Relaxed structures: Fm-3m NaCl(100) on R-3m CuCrO2(1-102)

5 cells of NaCl(100) on 4 of CuCrO2(1-102), with [031] along [13-41]; the film is strained by −3.9% and −4.3% in the plane and +1.8% along its normal. The learned potential PET-MAD placed the film on the substrate, for up to three pairs of terminations. DFT then relaxed up to 6 Å on each side of the interface, with the rest of the substrate held and the rest of the film rigid, and the same atoms of each slab alone.

The interface (35 Cl, 32 Cr, 32 Cu, 35 Na and 64 O atoms), relaxed in r2SCAN+rVV10:
198
Lattice="5.9385 5.962 0 -5.9385 5.962 0 0 0 51.2" pbc="T T F"
O -2.967 3.904 6.708
O 0.002 3.904 6.708
O 2.971 3.904 6.708
O 0.002 9.866 6.708
Cr -1.483 2.896 7.297
Cr 1.486 2.896 7.297
Cu -2.968 5.671 7.278
Cu 0.001 5.671 7.278
Cu 2.971 5.671 7.278
Cr -1.483 8.858 7.297
Cr 1.486 8.858 7.297
Cu 0.001 11.633 7.278
O -0.001 1.534 7.672
O -2.97 7.496 7.672
O -0.001 7.496 7.672
O 2.968 7.496 7.672
O -1.484 3.154 9.214
O 1.485 3.154 9.214
O -1.484 9.116 9.214
O 1.485 9.116 9.214
Cr -0.001 1.928 9.655
Cu -4.453 4.929 9.707
Cu -1.483 4.929 9.707
Cu 1.486 4.929 9.707
Cu 4.455 4.929 9.707
Cr -2.97 7.89 9.655
Cr -0.001 7.89 9.655
Cr 2.968 7.89 9.655
O -4.455 6.702 10.188
O -1.486 6.702 10.188
O 1.484 6.702 10.188
O 4.453 6.702 10.188
O 0 2.414 11.599
O -2.969 8.376 11.599
O 0 8.376 11.599
O 2.969 8.376 11.599
Cu -2.969 4.18 12.114
Cu 0 4.18 12.114
Cu 2.969 4.18 12.114
Cr -4.454 7.161 12.114
Cr -1.485 7.161 12.114
Cr 1.485 7.161 12.114
Cr 4.454 7.161 12.114
Cu 0 10.142 12.114
O -2.969 5.946 12.629
O 0 5.946 12.629
O 2.969 5.946 12.629
O 0 11.908 12.629
O -1.485 1.718 14.031
O 1.485 1.718 14.031
O -1.485 7.68 14.031
O 1.485 7.679 14.031
Cr 0 0.502 14.546
Cu -1.485 3.484 14.546
Cu 1.485 3.483 14.546
Cr -2.969 6.465 14.546
Cr 0 6.465 14.546
Cr 2.969 6.465 14.546
Cu -1.485 9.445 14.546
Cu 1.485 9.445 14.546
O -4.454 5.25 15.06
O -1.485 5.25 15.06
O 1.485 5.25 15.06
O 4.454 5.25 15.06
O 0 1.021 16.463
O -2.969 6.983 16.463
O 0 6.983 16.463
O 2.969 6.983 16.463
Cu 0 2.787 16.977
Cr -4.454 5.768 16.977
Cr -1.485 5.768 16.977
Cr 1.485 5.768 16.977
Cr 4.454 5.768 16.977
Cu -2.969 8.749 16.977
Cu 0 8.749 16.977
Cu 2.969 8.749 16.977
O -2.969 4.553 17.492
O 0 4.553 17.492
O 2.969 4.553 17.492
O 0 10.515 17.492
O -4.454 6.286 18.895
O -1.485 6.286 18.895
O 1.485 6.286 18.895
O 4.454 6.286 18.895
Cu -1.485 2.09 19.409
Cu 1.485 2.09 19.409
Cr -2.969 5.071 19.409
Cr 0 5.071 19.409
Cr 2.969 5.071 19.409
Cu -1.485 8.052 19.409
Cu 1.485 8.052 19.409
Cr 0 11.033 19.409
O -1.488 3.861 19.922
O 1.489 3.857 19.907
O -1.483 9.815 19.938
O 1.481 9.818 19.942
O 2.982 5.548 21.334
O -2.983 5.565 21.336
O 0.002 5.571 21.326
O -0.002 11.504 21.341
Cu -0.004 1.344 21.827
Cr 1.491 4.349 21.825
Cr -1.49 4.374 21.839
Cu 2.971 7.31 21.844
Cu -2.968 7.317 21.892
Cu -0.004 7.323 21.891
Cr -1.477 10.296 21.879
Cr 1.477 10.314 21.88
O -2.965 3.13 22.313
O -0.009 3.131 22.256
O 2.969 3.132 22.38
O 0.002 9.091 22.419
O 1.456 4.811 23.732
O -4.437 4.79 23.837
O -1.498 4.806 23.791
O 4.477 4.8 23.814
Cr 0.004 3.482 24.125
Cu 1.464 6.61 24.067
Cu 4.491 6.603 24.107
Cr -2.95 3.463 24.193
Cu -4.432 6.614 24.183
Cu -1.523 6.626 24.19
Cr 2.946 3.581 24.28
Cr 0.007 9.481 24.351
O -1.447 2.364 24.653
O 1.461 2.412 24.688
O 1.525 8.299 24.739
O -1.534 8.364 24.811
Cl 2.7 4.88 26.659
Cl 0.242 10.031 26.861
Na 1.484 7.521 26.96
Na -2.033 8.47 27.143
Na 4.972 6.424 27.25
Cl -0.789 6.162 27.445
Na 0.351 3.796 27.602
Na -3.275 5.136 27.605
Cl -2.178 2.772 27.66
Cl -4.459 7.421 27.715
Na -0.907 6.285 30.242
Cl 1.466 7.453 30.233
Cl -2.075 8.687 30.212
Cl 5.02 6.236 30.254
Na 0.292 9.833 30.329
Na 1.474 1.501 30.378
Na -2.092 2.677 30.355
Cl 0.299 3.901 30.368
Cl -3.286 5.071 30.383
Na 2.66 5.086 30.357
Cl 1.472 1.5 33.146
Cl -2.091 2.692 33.146
Na 0.284 3.885 33.146
Na -3.279 5.077 33.146
Cl 2.66 5.077 33.146
Cl -0.903 6.269 33.146
Na 5.035 6.269 33.146
Na 1.472 7.462 33.146
Na -2.091 8.654 33.146
Cl 0.284 9.847 33.146
Na 1.472 1.5 35.971
Na -2.091 2.692 35.971
Cl 0.284 3.885 35.971
Cl -3.279 5.077 35.971
Na 2.66 5.077 35.971
Na -0.903 6.269 35.971
Cl 5.035 6.269 35.971
Cl 1.472 7.462 35.971
Cl -2.091 8.654 35.971
Na 0.284 9.847 35.971
Cl 1.472 1.5 38.795
Cl -2.091 2.692 38.795
Na 0.284 3.885 38.795
Na -3.279 5.077 38.795
Cl 2.66 5.077 38.795
Cl -0.903 6.269 38.795
Na 5.035 6.269 38.795
Na 1.472 7.462 38.795
Na -2.091 8.654 38.795
Cl 0.284 9.847 38.795
Na 1.477 1.504 41.643
Na -2.086 2.696 41.643
Cl 0.289 3.887 41.603
Cl -3.274 5.08 41.603
Na 2.664 5.081 41.643
Na -0.899 6.273 41.643
Cl 5.04 6.272 41.603
Cl 1.477 7.465 41.603
Cl -2.086 8.657 41.603
Na 0.289 9.851 41.643
Na 0.287 3.888 44.375
Na -3.276 5.08 44.375
Na 5.038 6.272 44.375
Na 1.475 7.465 44.375
Na -2.089 8.657 44.375
Cl 1.475 1.502 44.5
Cl -2.088 2.695 44.5
Cl 2.663 5.08 44.5
Cl -0.9 6.272 44.5
Cl 0.288 9.849 44.5

The strained slab of Fm-3m NaCl(100) alone (35 Cl and 35 Na atoms), relaxed in r2SCAN+rVV10:
70
Lattice="5.9385 5.962 0 -5.9385 5.962 0 0 0 30.24" pbc="T T F"
Cl 1.471 1.496 6.594
Cl -2.092 2.687 6.597
Cl 2.658 5.074 6.598
Cl -0.905 6.266 6.593
Cl 0.282 9.843 6.594
Na 0.281 3.882 6.718
Na -3.281 5.072 6.717
Na 5.032 6.267 6.72
Na 1.471 7.46 6.724
Na -2.093 8.652 6.718
Na 1.469 1.494 9.44
Na -2.096 2.69 9.45
Na 2.657 5.075 9.442
Na -0.907 6.265 9.433
Na 0.282 9.844 9.438
Cl 0.281 3.879 9.486
Cl -3.282 5.072 9.482
Cl 5.033 6.265 9.487
Cl 1.468 7.457 9.487
Cl -2.094 8.649 9.485
Cl 1.469 1.496 12.293
Cl -2.094 2.689 12.293
Na 0.281 3.881 12.293
Na -3.282 5.073 12.293
Cl 2.656 5.073 12.293
Cl -0.907 6.266 12.293
Na 5.032 6.266 12.293
Na 1.469 7.458 12.293
Na -2.094 8.65 12.293
Cl 0.281 9.843 12.293
Na 1.469 1.496 15.118
Na -2.094 2.689 15.118
Cl 0.281 3.881 15.118
Cl -3.282 5.073 15.118
Na 2.656 5.073 15.118
Na -0.907 6.266 15.118
Cl 5.032 6.266 15.118
Cl 1.469 7.458 15.118
Cl -2.094 8.65 15.118
Na 0.281 9.843 15.118
Cl 1.469 1.496 17.942
Cl -2.094 2.689 17.942
Na 0.281 3.881 17.942
Na -3.282 5.073 17.942
Cl 2.656 5.073 17.942
Cl -0.907 6.266 17.942
Na 5.032 6.266 17.942
Na 1.469 7.458 17.942
Na -2.094 8.65 17.942
Cl 0.281 9.843 17.942
Na 1.473 1.5 20.789
Na -2.09 2.693 20.789
Cl 0.286 3.884 20.75
Cl -3.277 5.076 20.75
Na 2.661 5.077 20.789
Na -0.902 6.27 20.789
Cl 5.037 6.269 20.75
Cl 1.474 7.461 20.75
Cl -2.09 8.653 20.75
Na 0.286 9.847 20.789
Na 0.284 3.884 23.521
Na -3.28 5.076 23.521
Na 5.034 6.269 23.521
Na 1.471 7.461 23.521
Na -2.092 8.653 23.521
Cl 1.472 1.499 23.647
Cl -2.091 2.691 23.647
Cl 2.66 5.076 23.647
Cl -0.903 6.268 23.647
Cl 0.284 9.845 23.647
